Relaxed surfaces of FeGe (P213)

Miller indices refer to the conventional cell with roughly a = 4.7 Å. A slab's termination, or an adsorbate's site, needn't be the most stable one. Unless it was free, the lattice is the bulk crystal's, which may come from another functional.

A (100) slab (12 Fe and 12 Ge atoms), relaxed in r2SCAN:
24
Lattice="4.6427 0 0 0 4.781 0 0 0 27.3643" pbc="T T F"
Ge 4.263 0.948 6.826
Fe 0.123 3.325 7.277
Ge 2.076 1.959 8.071
Fe 2.828 4.38 8.384
Ge 0.415 4.364 9.425
Fe 4.094 1.999 9.578
Fe 1.801 1.142 10.66
Ge 2.692 3.559 10.8
Ge 4.239 1.148 11.837
Fe 0.502 3.47 11.953
Fe 2.856 4.415 13.092
Ge 1.912 1.951 13.183
Ge 0.412 4.342 14.232
Fe 4.11 2.024 14.323
Fe 1.821 1.08 15.462
Ge 2.727 3.539 15.578
Ge 4.273 1.169 16.615
Fe 0.522 3.534 16.755
Fe 2.872 4.39 17.837
Ge 1.908 1.974 17.99
Fe 4.138 1.991 19.03
Ge 0.248 4.352 19.344
Fe 2.202 0.936 20.138
Ge 2.704 3.34 20.588

A (201) slab (20 Fe and 20 Ge atoms), relaxed in r2SCAN:
40
Lattice="4.781 0 0 0 10.427 0 0 0 23.1177" pbc="T T F"
Ge 4.201 2.988 6.987
Ge 1.869 5.24 6.989
Ge 2.772 7.821 7.009
Fe 2.843 10.296 7.243
Fe 1.849 2.554 7.272
Ge 0.415 0.539 7.363
Fe 4.267 6.013 7.597
Fe 0.432 8.56 7.693
Fe 2.858 3.922 9.043
Ge 2.878 1.434 9.199
Fe 1.943 6.527 9.181
Ge 0.424 4.578 9.416
Ge 2.058 9.179 9.398
Ge 4.4 7.339 9.614
Fe 0.494 2.133 9.689
Fe 4.399 10.016 9.681
Ge 2.831 5.503 11.203
Ge 2.036 2.847 11.423
Fe 2.906 8.018 11.381
Fe 1.986 0.165 11.475
Fe 4.376 3.695 11.645
Ge 4.426 1.013 11.697
Fe 0.516 6.269 11.739
Ge 0.441 8.783 11.917
Fe 2.885 1.727 13.43
Fe 2.009 4.271 13.438
Ge 2.009 6.948 13.505
Ge 4.449 5.108 13.722
Ge 2.815 9.709 13.703
Ge 0.487 2.425 13.92
Fe 4.333 7.76 13.938
Fe 0.468 10.365 14.077
Fe 2.823 5.727 15.426
Fe 1.877 8.274 15.522
Fe 4.24 1.305 15.848
Ge 2.806 3.32 15.755
Fe 0.452 3.99 15.877
Ge 1.811 0.872 16.133
Ge 0.381 6.465 16.11
Ge 4.259 9.047 16.131

A (111) slab (32 Fe and 32 Ge atoms, net moment 1.1 μB), relaxed in r2SCAN with the first 26 atoms held:
64
Lattice="6.6643 0 0 0.1955 11.5925 0 0 0 25.0436" pbc="T T F"
Ge 3.806 0.433 10.52
Ge 4.377 3.344 10.502
Ge 0.572 6.229 10.52
Ge 1.143 9.14 10.502
Fe 5.849 1.493 11.202
Fe 2.615 7.29 11.202
Fe 2.334 4.345 11.267
Fe 4.93 5.777 11.347
Fe 5.764 10.142 11.267
Fe 1.696 11.574 11.347
Ge 6.573 3.826 12.19
Ge 3.338 9.623 12.19
Fe 3.253 2.054 12.522
Fe 6.683 7.85 12.522
Ge 4.845 0.271 13.126
Ge 1.611 6.067 13.126
Ge 0.947 1.43 13.228
Ge 3.806 4.316 13.245
Ge 4.377 7.226 13.228
Ge 0.572 10.112 13.245
Fe 5.849 5.376 13.928
Fe 2.615 11.172 13.928
Fe 5.569 2.432 13.993
Fe 2.334 8.228 13.993
Fe 1.5 3.863 14.073
Fe 4.93 9.66 14.073
Fe 0.152 0.054 7.246
Ge 1.738 9.755 7.589
Ge 0.586 2.346 7.693
Ge 4.909 4.117 7.706
Ge 4.653 11.083 7.738
Ge 1.255 5.302 7.788
Ge 4.013 8.005 7.824
Fe 2.318 0.371 8.507
Fe 2.622 3.375 8.521
Fe 6.061 9.168 8.481
Fe 4.947 1.868 8.622
Fe 5.798 6.155 8.59
Fe 1.729 7.646 8.68
Ge 3.376 5.742 9.313
Ge 6.745 11.51 9.529
Fe 6.676 3.975 9.778
Fe 3.459 9.77 9.765
Ge 1.578 2.181 10.375
Ge 5.021 7.987 10.393
Ge 3.254 1.688 14.911
Ge 6.524 7.804 14.889
Fe 3.285 6.196 15.273
Fe 6.456 0.003 15.408
Ge 3.091 9.655 15.699
Ge 5.054 4.245 15.852
Ge 0.434 2.278 16.058
Ge 1.144 5.472 16.238
Fe 2.527 3.484 16.344
Fe 2.052 0.339 16.567
Fe 5.55 6.418 16.641
Fe 5.503 9.192 16.575
Fe 1.388 7.96 16.722
Fe 4.648 2.161 16.797
Ge 4.828 11.398 17.24
Ge 3.719 7.675 17.505
Ge 0.75 10.236 17.543
Ge 3.707 4.98 17.897
Fe 3.048 9.984 18.026
